Relaxed structures: P63/mmc MgMoN2(0001) on Pnnm OsP2(010)

2 cells of MgMoN2(0001) on 1 of OsP2(010), with [11-20] along [001]; the film is strained by +1.1% and +0.9% in the plane and −0.2% along its normal. The learned potential PET-MAD placed the film on the substrate, for up to three pairs of terminations. DFT then relaxed up to 6 Å on each side of the interface, with the rest of the substrate held and the rest of the film rigid, and the same atoms of each slab alone.

The interface (10 Mg, 10 Mo, 20 N, 8 Os and 16 P atoms), relaxed in r2SCAN+rVV10:
64
Lattice="2.9312 0 0 0 5.088 0 0 0 64" pbc="T T F"
P 2.931 4.272 7.213
Os 1.462 2.612 8.074
P 0 0.875 8.701
P 1.467 3.369 10.163
Os 0.001 0.004 10.92
P 1.468 1.694 11.655
P 0 4.26 13.106
Os 1.466 2.544 13.854
P 0 0.828 14.603
P 1.466 3.372 16.054
Os 0 0 16.802
P 1.466 1.716 17.55
P 0 4.26 19.001
Os 1.466 2.544 19.749
P 0 0.828 20.497
P 1.466 3.372 21.948
Os 0 0 22.697
P 1.466 1.716 23.445
P 0.001 4.263 24.893
Os 1.467 2.566 25.632
P 0.001 0.85 26.392
P 1.468 3.431 27.829
Os 0.003 0.103 28.527
P 1.47 1.807 29.354
Mg 1.476 3.878 31.046
N 0.011 3.117 32.307
N 1.477 0.473 32.377
Mo 1.477 2.215 33.514
Mo 0.011 4.792 33.574
N 0.011 3.069 34.822
N 1.477 0.554 34.861
Mg 1.477 3.931 36.143
Mg 0.012 1.397 36.151
N 1.478 2.242 37.507
N 0.012 4.785 37.507
Mo 1.475 0.546 38.797
Mo 0.009 3.091 38.797
N 1.478 2.244 40.086
N 0.012 4.788 40.086
Mg 0.012 1.396 41.416
Mg 1.478 3.94 41.416
N 1.479 0.547 42.749
N 0.013 3.091 42.749
Mo 1.482 2.242 44.036
Mo 0.016 4.786 44.036
N 1.479 0.545 45.325
N 0.013 3.089 45.325
Mg 0.012 1.393 46.658
Mg 1.478 3.937 46.658
N 1.478 2.242 47.987
N 0.012 4.785 47.987
Mo 1.475 0.546 49.277
Mo 0.009 3.091 49.277
N 1.478 2.244 50.566
N 0.012 4.788 50.566
Mg 0.014 1.39 51.904
Mg 1.479 3.943 51.899
N 1.481 0.532 53.236
N 0.015 3.106 53.192
Mo 1.483 2.259 54.467
Mo 0.017 4.771 54.539
N 0.015 3.075 55.702
N 1.481 0.567 55.776
Mg 0.017 1.436 56.935

The slab of Pnnm OsP2(010) alone (8 Os and 16 P atoms), relaxed in r2SCAN+rVV10:
24
Lattice="2.9312 0 0 0 5.088 0 0 0 35.84" pbc="T T F"
P 2.931 4.272 6.852
Os 1.462 2.612 7.713
P 0 0.875 8.34
P 1.467 3.369 9.803
Os 0.001 0.004 10.559
P 1.468 1.694 11.295
P 0 4.26 12.746
Os 1.466 2.544 13.494
P 0 0.828 14.242
P 1.466 3.372 15.693
Os 0 0 16.441
P 1.466 1.716 17.189
P 0 4.26 18.64
Os 1.466 2.544 19.389
P 0 0.828 20.137
P 1.466 3.372 21.587
Os 0 0 22.336
P 1.466 1.716 23.084
P 0 4.24 24.532
Os 1.466 2.538 25.278
P 0 0.824 26.029
P 1.465 3.381 27.505
Os 2.931 0.073 28.104
P 1.465 1.734 29.036

The strained slab of P63/mmc MgMoN2(0001) alone (10 Mg, 10 Mo and 20 N atoms), relaxed in r2SCAN+rVV10:
40
Lattice="2.9312 0 0 0 5.088 0 0 0 40.32" pbc="T T F"
Mg 1.482 4.083 7.286
N 0.017 3.233 8.403
N 1.482 0.624 8.482
Mo 1.482 2.331 9.635
Mo 0.017 4.909 9.71
N 0.017 3.181 10.944
N 1.482 0.67 10.982
Mg 0.017 1.508 12.293
Mg 1.482 4.04 12.285
N 1.482 2.35 13.63
N 0.017 4.894 13.63
Mo 1.48 0.655 14.919
Mo 0.014 3.199 14.919
N 1.483 2.352 16.209
N 0.017 4.896 16.209
Mg 0.017 1.504 17.538
Mg 1.483 4.048 17.538
N 1.483 0.656 18.871
N 0.018 3.2 18.871
Mo 1.486 2.35 20.159
Mo 0.021 4.894 20.159
N 1.483 0.653 21.448
N 0.018 3.197 21.448
Mg 0.017 1.502 22.78
Mg 1.483 4.045 22.78
N 1.482 2.35 24.11
N 0.017 4.894 24.11
Mo 1.48 0.655 25.399
Mo 0.014 3.199 25.399
N 1.483 2.352 26.688
N 0.017 4.896 26.688
Mg 0.019 1.498 28.026
Mg 1.484 4.052 28.021
N 0.019 3.214 29.315
N 1.486 0.64 29.358
Mo 1.488 2.368 30.589
Mo 0.021 4.88 30.661
N 0.02 3.184 31.825
N 1.486 0.676 31.898
Mg 0.021 1.544 33.058
